Relaxed crystal structures

C6H6NBr3 (P21/m), relaxed in r2SCAN+D4:
{"group": "P2_1/m", "cell": {"a": 8.339, "b": 6.533, "c": 8.506, "beta": 106.57}, "sites": [["C", "2e", 0.0057, 0.25, 0.4824], ["C", "2e", 0.0685, 0.25, 0.6518], ["C", "2e", 0.1147, 0.25, 0.3857], ["C", "2e", 0.2404, 0.25, 0.7237], ["C", "2e", 0.2858, 0.25, 0.4603], ["C", "2e", 0.3511, 0.25, 0.6295], ["H", "2e", 0.0643, 0.25, 0.2537], ["H", "2e", 0.4375, 0.25, 0.9392], ["H", "2e", 0.4846, 0.25, 0.6878], ["H", "2e", 0.8721, 0.25, 0.4243], ["H", "4f", 0.2693, 0.1192, 0.9498], ["N", "2e", 0.3062, 0.25, 0.9012], ["Br", "2e", 0.4365, 0.25, 0.33], ["Br", "2e", 0.7065, 0.25, 0.057], ["Br", "2e", 0.9233, 0.25, 0.787]]}

NH4Br3 (Pnma), relaxed in r2SCAN+D4:
{"group": "Pnma", "cell": {"a": 9.902, "b": 6.176, "c": 8.887}, "sites": [["Br", "4c", 0.1687, 0.25, 0.3578], ["Br", "4c", 0.3819, 0.25, 0.5585], ["Br", "4c", 0.5703, 0.25, 0.7337], ["N", "4c", 0.8381, 0.25, 0.4705], ["H", "4c", 0.937, 0.25, 0.435], ["H", "4c", 0.7756, 0.25, 0.3778], ["H", "8d", 0.8213, 0.3862, 0.5342]]}

(C2H8N)2(Br2)Br2 (Pbam), relaxed in r2SCAN+D4:
{"group": "Pbam", "cell": {"a": 11.062, "b": 12.163, "c": 5.058}, "sites": [["C", "4g", 0.1094, 0.2203, 0], ["C", "4g", 0.2228, 0.0447, 0], ["H", "4g", 0.1227, 0.3087, 0], ["H", "4g", 0.1861, 0.5116, 0], ["H", "8i", 0.0602, 0.1957, 0.1765], ["H", "8i", 0.1751, 0.0177, 0.1763], ["H", "8i", 0.223, 0.6945, 0.1632], ["N", "4g", 0.2297, 0.1663, 0], ["Br", "4h", 0.0432, 0.5928, 0.5], ["Br", "4h", 0.1599, 0.8126, 0.5]]}

(C2H8N)2(Br2)Br2 (Pbam), relaxed in revPBE+D3:
{"group": "Pbam", "cell": {"a": 11.165, "b": 12.081, "c": 5.069}, "sites": [["C", "4g", 0.1046, 0.2188, 0], ["C", "4g", 0.2292, 0.0474, 0], ["H", "4g", 0.112, 0.3089, 0], ["H", "4g", 0.1778, 0.5195, 0], ["H", "8i", 0.0572, 0.1914, 0.177], ["H", "8i", 0.1837, 0.0173, 0.177], ["H", "8i", 0.2266, 0.7019, 0.1642], ["N", "4g", 0.2278, 0.1708, 0], ["Br", "4h", 0.043, 0.5943, 0.5], ["Br", "4h", 0.1601, 0.8156, 0.5]]}

(C2H8N)2(Br2)Br2 (P-1), relaxed in r2SCAN+D4:
{"group": "P-1", "cell": {"a": 7.081, "b": 7.233, "c": 8.99, "alpha": 81.61, "beta": 75.48, "gamma": 43.92}, "sites": [["Br", "2i", 0.4186, 0.1713, -0.0927], ["Br", "2i", 0.215, 0.5893, -0.3211], ["N", "2i", 1.0752, 0.7918, 0.3272], ["H", "2i", 1.0623, -0.0559, 0.298], ["H", "2i", 1.0818, 0.7385, 0.1011], ["C", "2i", 0.202, 0.6169, 0.1892], ["C", "2i", 0.7909, -0.0845, 0.4011], ["H", "2i", 0.1925, 0.4724, 0.2207], ["H", "2i", 0.4158, 0.5188, 0.1495], ["H", "2i", 0.1997, 0.6838, 0.4074], ["H", "2i", 0.8031, 0.7567, 0.4328], ["H", "2i", 0.7113, 0.0384, 0.5016], ["H", "2i", 0.6589, 0.0369, 0.318]]}

(C2H8N)2(Br2)Br2 (C2/m), relaxed in r2SCAN+D4:
{"group": "C2/m", "cell": {"a": 24.063, "b": 5.514, "c": 5.002, "beta": 99.68}, "sites": [["C", "4i", 0.0953, 0, 0.4644], ["C", "4i", 0.199, 0, 0.4833], ["H", "4i", 0.0557, 0, 0.3232], ["H", "4i", 0.2309, 0, 0.353], ["H", "8j", 0.0986, 0.1624, 0.5895], ["H", "8j", 0.1404, 0.1515, 0.1851], ["H", "8j", 0.2024, 0.1614, 0.6094], ["N", "4i", 0.1426, 0, 0.3084], ["Br", "4i", 0.3265, 0, 0.0118], ["Br", "4i", 0.4495, 0, 0.0134]]}

(C2H8N)2(Br2)Br2 (C2/m), relaxed in r2SCAN+D4:
{"group": "C2/m", "cell": {"a": 19.789, "b": 5.946, "c": 5.324, "beta": 95.07}, "sites": [["C", "4i", 0.081, 0, 0.1562], ["C", "4i", 0.1804, 0, 0.4763], ["H", "4i", 0.0684, 0, 0.9533], ["H", "4i", 0.2355, 0, 0.4921], ["H", "8j", 0.0612, 0.1509, 0.2388], ["H", "8j", 0.1618, 0.1507, 0.5635], ["H", "8j", 0.1748, 0.141, 0.1209], ["N", "4i", 0.1559, 0, 0.2051], ["Br", "4i", 0.319, 0, 0.028], ["Br", "4i", 0.4479, 0, 0.3564]]}
